Relaxed structures: Fd-3m ZrMo2(110) on Pbcn MgTe2O5(001)

2 cells of ZrMo2(110) on 1 of MgTe2O5(001), with [001] along [100]; the film is strained by −1.3% and −4.9% in the plane and +3.0% along its normal. The learned potential PET-MAD placed the film on the substrate, for up to three pairs of terminations. DFT then relaxed up to 6 Å on each side of the interface, with the rest of the substrate held and the rest of the film rigid, and the same atoms of each slab alone.

The interface (14 Mg, 40 Mo, 70 O, 28 Te and 20 Zr atoms), relaxed in r2SCAN+rVV10:
172
Lattice="7.2171 0 0 0 10.5865 0 0 0 48" pbc="T T F"
Te 6.075 3.821 6.998
Te 4.749 9.116 6.996
O 4.499 4.698 7.34
O 6.326 9.992 7.337
O 5.9 2.233 7.99
O 4.917 7.529 7.988
O 0.078 4.672 8.215
O 3.526 9.963 8.215
Mg 0.074 0.663 8.535
Mg 3.531 5.957 8.535
O 1.459 2.101 8.745
O 2.141 7.391 8.75
O 2.524 4.588 9.58
O 1.083 9.883 9.582
Te 0.975 3.573 9.76
Te 2.631 8.864 9.763
Te 4.531 1.651 9.853
Te 6.293 6.943 9.854
O 6.136 0.743 10.189
O 4.688 6.036 10.191
O 4.928 3.147 10.924
O 5.9 8.439 10.926
O 3.588 0.653 11.313
Mg 3.588 4.689 11.343
O 0.022 5.948 11.311
Mg 0.018 9.984 11.343
O 2.184 3.142 11.734
O 1.425 8.435 11.735
O 1.075 0.698 12.518
O 2.534 5.991 12.518
Te 2.648 1.641 12.778
Te 6.257 3.653 12.848
Te 0.96 6.934 12.778
Te 4.569 8.946 12.848
O 4.683 4.596 13.108
O 6.142 9.889 13.108
O 5.841 2.166 13.903
O 4.985 7.459 13.903
Mg 0 0.598 14.298
O 0 4.642 14.298
Mg 3.609 5.891 14.298
O 3.609 9.936 14.298
O 1.376 2.166 14.693
O 2.232 7.459 14.693
O 2.534 4.596 15.487
O 1.075 9.889 15.487
Te 0.96 3.653 15.748
Te 2.648 8.946 15.748
Te 4.569 1.641 15.817
Te 6.257 6.934 15.817
O 6.142 0.698 16.078
O 4.683 5.991 16.078
O 4.985 3.128 16.872
O 5.841 8.421 16.872
O 3.609 0.651 17.267
Mg 3.609 4.695 17.267
O 0 5.944 17.267
Mg 0 9.989 17.267
O 2.232 3.128 17.663
O 1.376 8.421 17.663
O 1.075 0.698 18.457
O 2.534 5.991 18.457
Te 2.648 1.641 18.718
Te 0.96 6.934 18.718
Te 6.257 3.653 18.787
Te 4.569 8.946 18.787
O 4.683 4.596 19.047
O 6.142 9.889 19.047
O 5.841 2.166 19.842
O 4.985 7.459 19.842
Mg 0 0.598 20.237
O 0 4.642 20.237
Mg 3.609 5.891 20.237
O 3.609 9.936 20.237
O 1.376 2.166 20.632
O 2.232 7.459 20.632
O 2.534 4.596 21.427
O 1.075 9.889 21.427
Te 0.96 3.653 21.687
Te 2.648 8.946 21.687
Te 4.569 1.641 21.756
Te 6.257 6.934 21.756
O 6.146 0.693 22.038
O 4.698 5.958 21.988
O 5.053 3.146 22.685
O 5.762 8.41 22.75
Mg 3.676 4.643 23.121
Mg 7.098 9.902 23.2
O 3.584 0.674 23.256
O 0.001 5.942 23.344
O 2.316 3.144 23.637
O 1.317 8.409 23.561
O 1.066 0.873 24.631
O 2.565 6.09 24.615
Te 2.759 1.656 24.693
Te 0.916 6.981 24.724
Te 6.421 3.796 24.845
O 4.705 4.522 24.799
O 6.279 9.898 25.102
Te 4.674 8.945 25.534
O 6.988 5.106 26.066
Mg 3.915 5.684 26.086
Mg 6.971 0.775 26.175
O 6.215 2.577 26.297
Te 1.812 9.167 27.281
Te 2.007 3.748 27.359
O 4.762 4.402 27.573
O 5.103 9.227 27.555
O 3.406 6.65 27.732
O 3.469 1.246 27.76
Zr 6.65 4.157 28.218
O 6.932 0.782 28.264
O 6.883 6.194 28.45
Zr 1.633 1.264 28.878
Zr 1.581 6.625 28.895
Mo 4.196 2.764 28.976
Zr 6.803 9.371 29.019
Mo 4.243 0.033 29.095
Mo 4.252 7.989 29.098
Mo 4.126 5.388 29.216
Mo 6.034 1.443 30.191
Mo 2.318 4.038 30.291
Mo 6.018 6.671 30.296
Mo 2.377 9.322 30.281
Mo 0.589 0.066 31.707
Zr 3.304 1.399 31.687
Mo 0.576 2.687 31.667
Zr 5.108 4.027 31.668
Mo 0.583 8.018 31.701
Zr 5.08 9.347 31.745
Mo 0.604 5.348 31.755
Zr 3.276 6.693 31.764
Mo 6.003 1.403 33.08
Mo 2.391 4.026 33.107
Mo 6.012 6.687 33.108
Mo 2.386 9.339 33.11
Mo 4.199 0.068 34.503
Zr 1.495 1.391 34.503
Mo 4.199 2.714 34.501
Zr 6.905 4.038 34.503
Mo 4.199 5.362 34.503
Zr 1.495 6.684 34.503
Mo 4.199 8.007 34.501
Zr 6.905 9.331 34.503
Mo 6.003 1.393 35.886
Mo 2.397 4.038 35.884
Mo 6.003 6.686 35.886
Mo 2.397 9.331 35.884
Mo 0.594 0.066 37.245
Mo 0.593 2.713 37.248
Mo 0.594 5.359 37.245
Mo 0.593 8.007 37.248
Zr 3.294 1.393 37.265
Zr 5.111 4.04 37.265
Zr 3.294 6.686 37.265
Zr 5.111 9.333 37.265
Mo 6.019 1.391 38.608
Mo 2.385 4.038 38.61
Mo 6.019 6.685 38.608
Mo 2.385 9.332 38.61
Mo 4.199 0.064 40.015
Zr 1.487 1.395 39.961
Mo 4.203 2.711 40.013
Zr 6.92 4.041 39.957
Mo 4.199 5.357 40.015
Zr 1.487 6.688 39.961
Mo 4.203 8.004 40.013
Zr 6.92 9.334 39.957
Mo 6.017 1.386 41.172
Mo 2.389 4.035 41.178
Mo 6.017 6.679 41.172
Mo 2.389 9.328 41.178

The slab of Pbcn MgTe2O5(001) alone (14 Mg, 70 O and 28 Te atoms), relaxed in r2SCAN+rVV10:
112
Lattice="7.2171 0 0 0 10.5865 0 0 0 33.6" pbc="T T F"
Te 6.075 3.821 6.53
Te 4.749 9.116 6.528
O 4.499 4.698 6.872
O 6.326 9.992 6.869
O 5.9 2.233 7.522
O 4.917 7.529 7.52
O 0.078 4.672 7.747
O 3.526 9.963 7.747
Mg 0.074 0.663 8.066
Mg 3.531 5.957 8.066
O 1.459 2.101 8.277
O 2.141 7.391 8.282
O 2.524 4.588 9.111
O 1.083 9.883 9.113
Te 0.975 3.573 9.292
Te 2.631 8.864 9.295
Te 4.531 1.651 9.385
Te 6.293 6.943 9.385
O 6.136 0.743 9.721
O 4.688 6.036 9.723
O 4.928 3.147 10.455
O 5.9 8.439 10.458
O 3.588 0.653 10.844
O 0.022 5.948 10.842
Mg 3.588 4.689 10.875
Mg 0.018 9.984 10.875
O 2.184 3.142 11.266
O 1.425 8.435 11.266
O 1.075 0.698 12.049
O 2.534 5.991 12.049
Te 2.648 1.641 12.31
Te 0.96 6.934 12.31
Te 6.257 3.653 12.379
Te 4.569 8.946 12.379
O 4.683 4.596 12.64
O 6.142 9.889 12.64
O 5.841 2.166 13.434
O 4.985 7.459 13.434
Mg 0 0.598 13.829
O 0 4.642 13.829
Mg 3.609 5.891 13.829
O 3.609 9.936 13.829
O 1.376 2.166 14.224
O 2.232 7.459 14.224
O 2.534 4.596 15.019
O 1.075 9.889 15.019
Te 4.569 1.641 15.349
Te 0.96 3.653 15.28
Te 6.257 6.934 15.349
Te 2.648 8.946 15.28
O 6.142 0.698 15.609
O 4.683 5.991 15.609
O 4.985 3.128 16.404
O 5.841 8.421 16.404
O 3.609 0.651 16.799
Mg 3.609 4.695 16.799
O 0 5.944 16.799
Mg 0 9.989 16.799
O 2.232 3.128 17.194
O 1.376 8.421 17.194
O 1.075 0.698 17.989
O 2.534 5.991 17.989
Te 2.648 1.641 18.249
Te 0.96 6.934 18.249
Te 6.257 3.653 18.318
Te 4.569 8.946 18.318
O 4.683 4.596 18.579
O 6.142 9.889 18.579
O 5.841 2.166 19.374
O 4.985 7.459 19.374
Mg 0 0.598 19.769
O 0 4.642 19.769
Mg 3.609 5.891 19.769
O 3.609 9.936 19.769
O 1.376 2.166 20.164
O 2.232 7.459 20.164
O 2.534 4.596 20.958
O 1.075 9.889 20.958
Te 0.96 3.653 21.219
Te 2.648 8.946 21.219
Te 4.569 1.641 21.288
Te 6.257 6.934 21.288
O 6.135 0.677 21.525
O 4.691 5.97 21.525
O 5.048 3.129 22.326
O 5.778 8.422 22.327
Mg 3.633 4.689 22.721
Mg 7.192 9.982 22.722
O 3.635 0.66 22.763
O 7.191 5.953 22.763
O 2.299 3.14 23.159
O 1.31 8.433 23.158
O 1.081 0.753 23.868
O 2.528 6.046 23.867
Te 2.688 1.64 24.208
Te 0.921 6.933 24.208
Te 6.242 3.57 24.308
Te 4.584 8.864 24.308
O 4.703 4.588 24.481
O 6.123 9.881 24.481
O 5.749 2.095 25.295
O 5.078 7.388 25.295
Mg 7.144 0.661 25.53
Mg 3.683 5.955 25.53
O 7.129 4.647 25.863
O 3.699 9.94 25.865
O 1.282 2.205 26.15
O 2.328 7.498 26.148
O 2.719 4.635 26.663
O 0.891 9.928 26.662
Te 1.141 3.821 27.073
Te 2.469 9.112 27.073

The strained slab of Fd-3m ZrMo2(110) alone (40 Mo and 20 Zr atoms), relaxed in r2SCAN+rVV10:
60
Lattice="7.2171 0 0 0 10.5865 0 0 0 25.6" pbc="T T F"
Mo 4.173 0.05 6.665
Zr 1.609 1.471 6.744
Mo 4.348 2.707 6.663
Zr 6.911 4.12 6.741
Mo 4.171 5.347 6.656
Zr 1.603 6.765 6.741
Mo 4.34 7.98 6.66
Zr 6.909 9.41 6.743
Mo 6.063 1.455 7.97
Mo 2.452 4.102 7.973
Mo 6.066 6.747 7.974
Mo 2.454 9.394 7.97
Mo 0.64 0.155 9.377
Zr 3.386 1.457 9.364
Mo 0.66 2.8 9.378
Zr 5.132 4.104 9.364
Mo 0.639 5.447 9.379
Zr 3.385 6.75 9.363
Mo 0.661 8.095 9.379
Zr 5.132 9.396 9.364
Mo 6.064 1.462 10.789
Mo 2.453 4.109 10.789
Mo 6.063 6.754 10.789
Mo 2.453 9.401 10.788
Mo 4.258 0.137 12.171
Zr 1.554 1.46 12.171
Mo 4.258 2.783 12.17
Zr 6.963 4.107 12.172
Mo 4.258 5.431 12.171
Zr 1.554 6.753 12.171
Mo 4.258 8.076 12.17
Zr 6.963 9.4 12.172
Mo 6.062 1.462 13.554
Mo 2.455 4.107 13.553
Mo 6.062 6.755 13.554
Mo 2.455 9.4 13.553
Mo 0.653 0.135 14.913
Zr 3.352 1.462 14.934
Mo 0.651 2.782 14.916
Zr 5.17 4.109 14.934
Mo 0.653 5.428 14.913
Zr 3.352 6.755 14.934
Mo 0.651 8.075 14.916
Zr 5.17 9.402 14.934
Mo 6.078 1.46 16.277
Mo 2.443 4.107 16.278
Mo 6.078 6.754 16.277
Mo 2.443 9.401 16.278
Zr 1.545 1.464 17.63
Zr 6.979 4.11 17.625
Zr 1.545 6.757 17.63
Zr 6.979 9.403 17.625
Mo 4.257 0.133 17.684
Mo 4.262 2.78 17.682
Mo 4.257 5.426 17.684
Mo 4.262 8.073 17.682
Mo 6.076 1.454 18.84
Mo 2.448 4.104 18.847
Mo 6.076 6.748 18.84
Mo 2.448 9.397 18.847

The interface (14 Mg, 40 Mo, 70 O, 28 Te and 20 Zr atoms), relaxed in r2SCAN+rVV10:
172
Lattice="7.2171 0 0 0 10.5865 0 0 0 48" pbc="T T F"
Te 6.075 3.821 6.853
Te 4.749 9.116 6.851
O 4.499 4.698 7.195
O 6.326 9.992 7.192
O 5.9 2.233 7.845
O 4.917 7.529 7.843
O 0.078 4.672 8.07
O 3.526 9.963 8.07
Mg 0.074 0.663 8.39
Mg 3.531 5.957 8.39
O 1.459 2.101 8.6
O 2.141 7.391 8.605
O 2.524 4.588 9.435
O 1.083 9.883 9.437
Te 0.975 3.573 9.615
Te 2.631 8.864 9.618
Te 4.531 1.651 9.708
Te 6.293 6.943 9.709
O 6.136 0.743 10.044
O 4.688 6.036 10.046
O 4.928 3.147 10.779
O 5.9 8.439 10.781
O 3.588 0.653 11.168
Mg 3.588 4.689 11.198
O 0.022 5.948 11.166
Mg 0.018 9.984 11.198
O 2.184 3.142 11.589
O 1.425 8.435 11.59
O 1.075 0.698 12.373
O 2.534 5.991 12.373
Te 2.648 1.641 12.633
Te 0.96 6.934 12.633
Te 6.257 3.653 12.703
Te 4.569 8.946 12.703
O 4.683 4.596 12.963
O 6.142 9.889 12.963
O 5.841 2.166 13.758
O 4.985 7.459 13.758
Mg 0 0.598 14.153
O 0 4.642 14.153
Mg 3.609 5.891 14.153
O 3.609 9.936 14.153
O 1.376 2.166 14.548
O 2.232 7.459 14.548
O 2.534 4.596 15.342
O 1.075 9.889 15.342
Te 0.96 3.653 15.603
Te 2.648 8.946 15.603
Te 4.569 1.641 15.672
Te 6.257 6.934 15.672
O 6.142 0.698 15.933
O 4.683 5.991 15.933
O 4.985 3.128 16.727
O 5.841 8.421 16.727
O 3.609 0.651 17.122
Mg 3.609 4.695 17.122
O 0 5.944 17.122
Mg 0 9.989 17.122
O 2.232 3.128 17.517
O 1.376 8.421 17.517
O 1.075 0.698 18.312
O 2.534 5.991 18.312
Te 2.648 1.641 18.573
Te 6.257 3.653 18.642
Te 0.96 6.934 18.573
Te 4.569 8.946 18.642
O 4.683 4.596 18.902
O 6.142 9.889 18.902
O 5.841 2.166 19.697
O 4.985 7.459 19.697
Mg 0 0.598 20.092
O 0 4.642 20.092
Mg 3.609 5.891 20.092
O 3.609 9.936 20.092
O 1.376 2.166 20.487
O 2.232 7.459 20.487
O 2.534 4.596 21.282
O 1.075 9.889 21.282
Te 0.96 3.653 21.542
Te 2.648 8.946 21.542
Te 4.569 1.641 21.611
Te 6.257 6.934 21.611
O 6.145 0.673 21.847
O 4.679 5.997 21.874
O 5.128 3.229 22.328
O 5.781 8.417 22.606
Mg 3.704 4.571 22.908
Mg 7.136 9.922 23.018
O 7.215 5.902 23.13
O 3.931 0.866 23.434
O 2.282 3.099 23.356
O 1.316 8.372 23.442
O 2.693 6.058 24.239
O 1.309 0.705 24.414
Te 1.009 6.854 24.487
Te 2.784 1.835 24.632
O 4.402 4.027 24.745
O 6.311 9.911 24.864
Te 6.247 3.704 25.046
Te 4.597 9.228 25.092
Mg 4.115 5.821 25.62
O 5.129 7.581 25.822
Mg 0.239 0.457 26.034
O 6.079 2.037 25.951
O 6.077 5.241 26.164
O 4.161 10.283 26.656
O 3.723 6.193 27.522
Te 1.131 8.266 27.502
O 6.569 0.068 27.738
O 1.913 0.98 27.703
Mo 5.027 1.342 27.746
Te 1.194 4.007 27.721
O 4.495 3.252 27.785
Mo 5.677 6.666 27.838
Mo 3.156 10.298 28.821
Mo 3.422 7.693 29.02
Mo 3.124 2.332 29.111
Mo 3.479 4.96 29.097
Zr 5.974 9.143 29.111
Zr 0.457 1.163 29.197
Zr 5.943 3.765 29.31
Zr 0.686 6.281 29.492
Mo 1.451 9.051 30.435
Mo 4.963 1.066 30.51
Mo 5.104 6.403 30.534
Mo 1.493 3.651 30.621
Zr 4.097 9.036 31.8
Zr 2.325 1.048 31.856
Mo 6.835 2.387 31.949
Zr 4.135 3.708 31.926
Zr 2.4 6.381 31.902
Mo 6.86 7.729 31.938
Mo 6.831 10.341 31.879
Mo 6.848 5.052 31.991
Mo 5.036 1.074 33.297
Mo 1.451 3.719 33.333
Mo 5.042 6.395 33.322
Mo 1.446 9.033 33.287
Zr 0.531 1.087 34.698
Mo 3.235 2.41 34.697
Zr 5.941 3.734 34.699
Mo 3.235 5.058 34.699
Zr 0.531 6.381 34.698
Mo 3.235 7.704 34.697
Zr 5.941 9.027 34.699
Mo 3.235 10.351 34.699
Mo 5.043 1.088 36.078
Mo 1.433 3.734 36.068
Mo 5.043 6.381 36.078
Mo 1.433 9.027 36.068
Mo 6.875 2.426 37.438
Zr 4.127 3.734 37.443
Mo 6.877 5.04 37.436
Mo 6.875 7.719 37.438
Zr 4.127 9.027 37.443
Mo 6.877 10.333 37.436
Zr 2.334 1.089 37.461
Zr 2.334 6.382 37.461
Mo 5.032 1.088 38.763
Mo 5.032 6.381 38.763
Mo 1.443 3.737 38.929
Mo 1.443 9.03 38.929
Zr 0.482 1.092 40.122
Zr 5.856 3.737 40.109
Zr 0.482 6.385 40.122
Zr 5.856 9.03 40.109
Mo 3.154 2.463 40.19
Mo 3.151 5.01 40.187
Mo 3.154 7.756 40.19
Mo 3.151 10.303 40.187
Mo 4.939 1.09 41.253
Mo 4.939 6.384 41.253

The strained slab of Fd-3m ZrMo2(110) alone (40 Mo and 20 Zr atoms), relaxed in r2SCAN+rVV10:
60
Lattice="7.2171 0 0 0 10.5865 0 0 0 26.88" pbc="T T F"
Mo 4.971 1.119 6.795
Mo 4.972 6.413 6.794
Zr 0.507 1.119 7.936
Mo 3.178 2.465 7.919
Mo 3.178 5.069 7.92
Zr 0.507 6.413 7.937
Mo 3.178 7.757 7.92
Mo 3.178 10.36 7.919
Zr 5.874 3.766 7.973
Zr 5.874 9.059 7.973
Mo 1.43 3.766 9.185
Mo 1.43 9.059 9.185
Mo 5.052 1.119 9.347
Mo 5.052 6.413 9.347
Zr 2.312 1.119 10.64
Zr 2.312 6.413 10.641
Mo 6.846 2.451 10.663
Zr 4.092 3.766 10.652
Mo 6.846 5.08 10.664
Mo 6.846 7.745 10.664
Zr 4.092 9.059 10.652
Mo 6.846 10.374 10.663
Mo 5.008 1.119 12.067
Mo 1.409 3.766 12.054
Mo 5.008 6.412 12.067
Mo 1.409 9.059 12.054
Zr 0.513 1.119 13.441
Mo 3.218 2.442 13.44
Zr 5.923 3.766 13.441
Mo 3.218 5.09 13.441
Zr 0.513 6.412 13.441
Mo 3.218 7.735 13.44
Zr 5.923 9.059 13.441
Mo 3.218 10.383 13.441
Mo 5.025 1.119 14.821
Mo 1.415 3.765 14.81
Mo 5.025 6.413 14.821
Mo 1.415 9.059 14.81
Zr 2.317 1.12 16.204
Mo 6.857 2.458 16.181
Zr 4.109 3.766 16.186
Mo 6.859 5.071 16.179
Zr 2.317 6.414 16.204
Mo 6.857 7.751 16.181
Zr 4.109 9.059 16.186
Mo 6.859 10.365 16.179
Mo 5.015 1.12 17.505
Mo 5.015 6.413 17.505
Mo 1.425 3.768 17.672
Mo 1.425 9.062 17.672
Zr 0.464 1.124 18.864
Mo 3.137 2.495 18.933
Zr 5.838 3.769 18.851
Mo 3.133 5.042 18.929
Zr 0.464 6.417 18.864
Mo 3.137 7.788 18.933
Zr 5.838 9.062 18.851
Mo 3.133 10.335 18.929
Mo 4.922 1.122 19.996
Mo 4.922 6.415 19.996

The interface (14 Mg, 40 Mo, 70 O, 28 Te and 20 Zr atoms), relaxed in r2SCAN+rVV10:
172
Lattice="7.2171 0 0 0 10.5865 0 0 0 48" pbc="T T F"
Te 6.075 3.821 7.182
Te 4.749 9.116 7.18
O 4.499 4.698 7.524
O 6.326 9.992 7.521
O 5.9 2.233 8.174
O 4.917 7.529 8.173
O 0.078 4.672 8.399
O 3.526 9.963 8.399
Mg 0.074 0.663 8.719
Mg 3.531 5.957 8.719
O 1.459 2.101 8.93
O 2.141 7.391 8.934
O 2.524 4.588 9.764
O 1.083 9.883 9.766
Te 0.975 3.573 9.944
Te 2.631 8.864 9.947
Te 4.531 1.651 10.037
Te 6.293 6.943 10.038
O 6.136 0.743 10.374
O 4.688 6.036 10.376
O 4.928 3.147 11.108
O 5.9 8.439 11.11
O 3.588 0.653 11.497
Mg 3.588 4.689 11.527
O 0.022 5.948 11.495
Mg 0.018 9.984 11.527
O 2.184 3.142 11.918
O 1.425 8.435 11.919
O 1.075 0.698 12.702
O 2.534 5.991 12.702
Te 2.648 1.641 12.962
Te 6.257 3.653 13.032
Te 0.96 6.934 12.962
Te 4.569 8.946 13.032
O 4.683 4.596 13.292
O 6.142 9.889 13.292
O 5.841 2.166 14.087
O 4.985 7.459 14.087
Mg 0 0.598 14.482
O 0 4.642 14.482
Mg 3.609 5.891 14.482
O 3.609 9.936 14.482
O 1.376 2.166 14.877
O 2.232 7.459 14.877
O 2.534 4.596 15.671
O 1.075 9.889 15.671
Te 0.96 3.653 15.932
Te 2.648 8.946 15.932
Te 4.569 1.641 16.001
Te 6.257 6.934 16.001
O 6.142 0.698 16.262
O 4.683 5.991 16.262
O 4.985 3.128 17.056
O 5.841 8.421 17.056
O 3.609 0.651 17.452
Mg 3.609 4.695 17.452
O 0 5.944 17.452
Mg 0 9.989 17.452
O 2.232 3.128 17.847
O 1.376 8.421 17.847
O 1.075 0.698 18.641
O 2.534 5.991 18.641
Te 2.648 1.641 18.902
Te 0.96 6.934 18.902
Te 6.257 3.653 18.971
Te 4.569 8.946 18.971
O 4.683 4.596 19.232
O 6.142 9.889 19.232
O 5.841 2.166 20.026
O 4.985 7.459 20.026
Mg 0 0.598 20.421
O 0 4.642 20.421
Mg 3.609 5.891 20.421
O 3.609 9.936 20.421
O 1.376 2.166 20.816
O 2.232 7.459 20.816
O 2.534 4.596 21.611
O 1.075 9.889 21.611
Te 4.569 1.641 21.941
Te 0.96 3.653 21.872
Te 6.257 6.934 21.941
Te 2.648 8.946 21.872
O 6.078 0.581 22.107
O 4.726 5.936 22.163
O 5.126 3.156 22.817
O 5.728 8.346 23.066
Mg 3.764 4.581 23.347
Mg 7.155 9.968 23.308
O 0.013 5.868 23.415
O 3.835 0.719 23.647
O 1.31 8.377 23.678
O 2.352 3.17 23.825
O 1.013 0.824 24.096
O 2.701 6.118 24.501
Te 1.01 6.869 24.733
Te 2.508 1.572 24.779
Te 4.685 8.874 25.14
O 6.318 9.783 25.115
O 4.525 4.392 25.3
Te 6.146 3.581 25.84
O 5.137 7.332 26.066
Mg 3.793 5.923 26.298
Mg 6.161 0.445 26.631
O 4.534 9.924 26.854
O 0.76 0.978 27.001
O 5.336 2.251 27.147
O 1.972 6.218 27.083
Te 2.22 3.315 27.875
Te 1.996 8.838 27.942
O 4.334 5.518 28.465
Mo 5.078 3.661 28.576
Mo 1.129 6.136 28.693
Mo 0.966 0.995 28.826
Mo 4.618 9.19 28.754
O 6.413 10.302 28.758
O 6.713 4.988 28.888
Mo 2.989 4.977 30.023
Zr 5.537 6.373 30.043
Mo 3.033 2.267 30.248
Zr 0.106 8.936 30.216
Mo 2.906 10.291 30.221
Zr 5.605 1.03 30.254
Zr 0.288 3.611 30.273
Mo 2.852 7.606 30.285
Mo 1.097 0.981 31.642
Mo 4.758 3.669 31.558
Mo 1.11 6.279 31.602
Mo 4.702 8.919 31.616
Zr 2.068 3.646 32.945
Mo 6.53 4.974 32.94
Zr 3.816 6.277 32.938
Zr 3.823 0.999 32.991
Mo 6.533 2.33 32.986
Mo 6.505 7.598 32.955
Zr 2.004 8.925 32.973
Mo 6.505 10.255 32.974
Mo 1.118 0.998 34.367
Mo 4.728 3.643 34.366
Mo 1.118 6.292 34.367
Mo 4.728 8.937 34.366
Zr 5.628 0.997 35.748
Mo 2.922 2.321 35.748
Zr 0.218 3.643 35.748
Mo 2.922 4.966 35.747
Zr 5.628 6.29 35.748
Mo 2.922 7.614 35.748
Zr 0.218 8.937 35.748
Mo 2.922 10.26 35.747
Mo 1.111 0.997 37.117
Mo 4.737 3.645 37.115
Mo 1.111 6.29 37.117
Mo 4.737 8.938 37.115
Zr 3.809 0.998 38.471
Mo 6.535 2.319 38.503
Zr 2.042 3.644 38.47
Mo 6.533 4.966 38.504
Zr 3.809 6.291 38.471
Mo 6.535 7.612 38.503
Zr 2.042 8.938 38.47
Mo 6.533 10.259 38.504
Mo 1.163 0.996 39.942
Mo 4.695 3.645 39.932
Mo 1.163 6.289 39.942
Mo 4.695 8.938 39.932
Zr 5.569 1 41.102
Zr 0.279 3.644 41.105
Zr 5.569 6.293 41.102
Zr 0.279 8.938 41.105
Mo 2.921 2.322 41.159
Mo 2.933 4.966 41.163
Mo 2.921 7.615 41.159
Mo 2.933 10.259 41.163

The strained slab of Fd-3m ZrMo2(110) alone (40 Mo and 20 Zr atoms), relaxed in r2SCAN+rVV10:
60
Lattice="7.2171 0 0 0 10.5865 0 0 0 25.6" pbc="T T F"
Mo 0.732 0.837 6.764
Mo 4.542 3.482 6.766
Mo 0.731 6.13 6.764
Mo 4.541 8.775 6.766
Mo 2.637 2.161 7.859
Mo 2.637 4.808 7.861
Mo 2.637 7.454 7.86
Mo 2.637 10.101 7.861
Zr 5.336 0.838 7.951
Zr 7.157 3.484 7.951
Zr 5.336 6.131 7.951
Zr 7.157 8.778 7.95
Mo 0.819 0.838 9.292
Mo 4.458 3.485 9.291
Mo 0.819 6.131 9.292
Mo 4.458 8.778 9.291
Zr 3.534 0.838 10.643
Zr 1.743 3.485 10.642
Zr 3.534 6.131 10.643
Zr 1.743 8.778 10.642
Mo 6.247 2.161 10.679
Mo 6.247 4.808 10.679
Mo 6.247 7.454 10.679
Mo 6.247 10.101 10.679
Mo 0.833 0.839 12.048
Mo 4.444 3.484 12.047
Mo 0.833 6.132 12.048
Mo 4.444 8.777 12.047
Zr 5.343 0.837 13.429
Mo 2.638 2.161 13.429
Zr 7.151 3.484 13.429
Mo 2.638 4.807 13.428
Zr 5.343 6.131 13.429
Mo 2.638 7.455 13.429
Zr 7.151 8.777 13.429
Mo 2.638 10.1 13.428
Mo 0.827 0.837 14.798
Mo 4.452 3.485 14.796
Mo 0.827 6.131 14.798
Mo 4.452 8.779 14.796
Zr 3.525 0.839 16.151
Mo 6.251 2.16 16.184
Zr 1.758 3.485 16.151
Mo 6.248 4.807 16.184
Zr 3.525 6.132 16.151
Mo 6.251 7.453 16.184
Zr 1.758 8.778 16.151
Mo 6.248 10.1 16.184
Mo 0.879 0.837 17.623
Mo 4.411 3.486 17.613
Mo 0.879 6.13 17.623
Mo 4.411 8.779 17.613
Zr 5.285 0.841 18.783
Mo 2.637 2.162 18.84
Zr 7.212 3.485 18.786
Mo 2.648 4.807 18.844
Zr 5.285 6.134 18.783
Mo 2.637 7.456 18.84
Zr 7.212 8.778 18.786
Mo 2.648 10.1 18.844
